Crystal record: Ag5FI4 (I4/mmm)

Ag5FI4 was derived from Ag5FBr4 (I4/mmm; itself a randomly generated crystal) by replacing Br by I.

Method
PBEsol: plane-wave DFT (Quantum ESPRESSO), gave the structure
PET-MAD-S 1.6: machine-learned potential, relaxed for itself
LAK: meta-GGA DFT (VASP), at the PBEsol geometry
PBE+D3(BJ): plane-wave DFT (GPAW), at the PBEsol geometry

Computing times, on virtual CPUs of a shared server
Method | k-points | One run
PBEsol (Quantum ESPRESSO) | 5×5×5 | 2.4 min on 4 CPUs
PBE+D3(BJ) (GPAW) | 5×5×5 | not given
LAK (VASP) | 5×5×5 | not given
PET-MAD-S 1.6 | n/a | 1.4 s on 1 CPU
One run is the wall time to compute the 10-atom cell from scratch, at fixed geometry with those k-points, plus any analysis of its bands, orbitals and charges, which differs between methods.

A machine-learned potential finds that this structure, once disturbed, distorts and gains at least 61 meV per atom. Spin-orbit coupling is left out of the properties listed below, though the crystal holds I. The formation energy's elemental references include the I2 molecule.

Structure
The crystal is tetragonal (I4/mmm). Its primitive cell in fractional coordinates:
a, b, c = 7.35, 7.35, 7.35 Å; α, β, γ = 98.55°, 98.55°, 134.64°
F 0.5 0.5 0
I 0 0.2943 0.2943
I 0.2943 0 0.2943
I 0 0.7057 0.7057
I 0.7057 0 0.7057
Ag 0 0 0
Ag 0.7587 0.5 0.2587
Ag 0.5 0.7587 0.2587
Ag 0.5 0.2413 0.7413
Ag 0.2413 0.5 0.7413

Properties
Property | PBEsol | PET-MAD-S 1.6 | LAK | PBE+D3(BJ)
Band gap (eV) | 0.00 | n/a | 0.78 | 0.11
Formation energy (eV/atom) | −0.349 | −0.475 | n/a | n/a
Volume per atom (Å³) | 26.07 | 27.91 | n/a | n/a

It has no band gap in PBEsol.

Stability
At 0 K, PET-MAD-S 1.6 finds it unstable, with imaginary vibration at the zone centre (down to 38i cm⁻¹).